Relaxed surfaces of TiTa2Nb2 (I4/mmm)

Miller indices refer to the conventional cell with roughly a = 3.3 Å, c = 16.5 Å. A slab's termination, or an adsorbate's site, needn't be the most stable one. Unless it was free, the lattice is the bulk crystal's, which may come from another functional.

A (001) slab (4 Nb, 4 Ta and 2 Ti atoms), relaxed in RPBE with the first 2 atoms held:
10
Lattice="4.7074 0 0 0 4.718 0 0 0 21.5032" pbc="T T F"
Ta 0 0 10.734
Ta 2.354 2.359 10.734
Ti 0 0 7.572
Ti 2.354 2.359 7.572
Nb 2.354 0 9.054
Nb 0 2.359 9.054
Ta 2.354 0 12.427
Ta 0 2.359 12.427
Nb 0 0 13.894
Nb 2.354 2.359 13.894

A (001) slab with N added as an adsorbate (1 N, 8 Nb, 8 Ta and 4 Ti atoms), relaxed in RPBE with the first 12 atoms held:
21
Lattice="4.7074 4.718 0 -4.7074 4.718 0 0 0 21.5032" pbc="T T F"
Nb 0 0 6.359
Nb -2.354 2.359 6.359
Nb 2.354 2.359 6.359
Nb 0 4.718 6.359
Ta 0 2.359 7.827
Ta -2.354 4.718 7.827
Ta 2.354 4.718 7.827
Ta 0 7.077 7.827
Ta 0 0 9.519
Ta -2.354 2.359 9.519
Ta 2.354 2.359 9.519
Ta 0 4.718 9.519
Nb 2.354 4.718 10.994
Nb 0.001 2.359 11.257
Nb -2.353 4.718 11.284
Nb 0.001 7.077 11.257
Ti 2.354 2.608 12.78
Ti 0.248 4.718 12.779
Ti 4.459 4.718 12.78
Ti 2.354 6.827 12.78
N 2.354 4.718 13.213

A (001) slab with N added as an adsorbate (1 N, 8 Nb, 8 Ta and 4 Ti atoms), relaxed in RPBE with the first 12 atoms held:
21
Lattice="4.7074 4.718 0 -4.7074 4.718 0 0 0 21.5032" pbc="T T F"
Ti 0 0 6.322
Ti -2.354 2.359 6.322
Ti 2.354 2.359 6.322
Ti 0 4.718 6.322
Nb 0 2.359 7.804
Nb -2.354 4.718 7.804
Nb 2.354 4.718 7.804
Nb 0 7.077 7.804
Ta 0 0 9.484
Ta -2.354 2.359 9.484
Ta 2.354 2.359 9.484
Ta 0 4.718 9.484
Ta 0 7.077 10.98
Ta -2.353 4.719 11.229
Ta 2.355 4.717 11.229
Ta 0.002 2.359 11.251
Nb 0.003 4.923 12.768
Nb -2.148 7.077 12.769
Nb 2.153 7.077 12.764
Nb 0.003 9.23 12.768
N 0.003 7.077 13.214
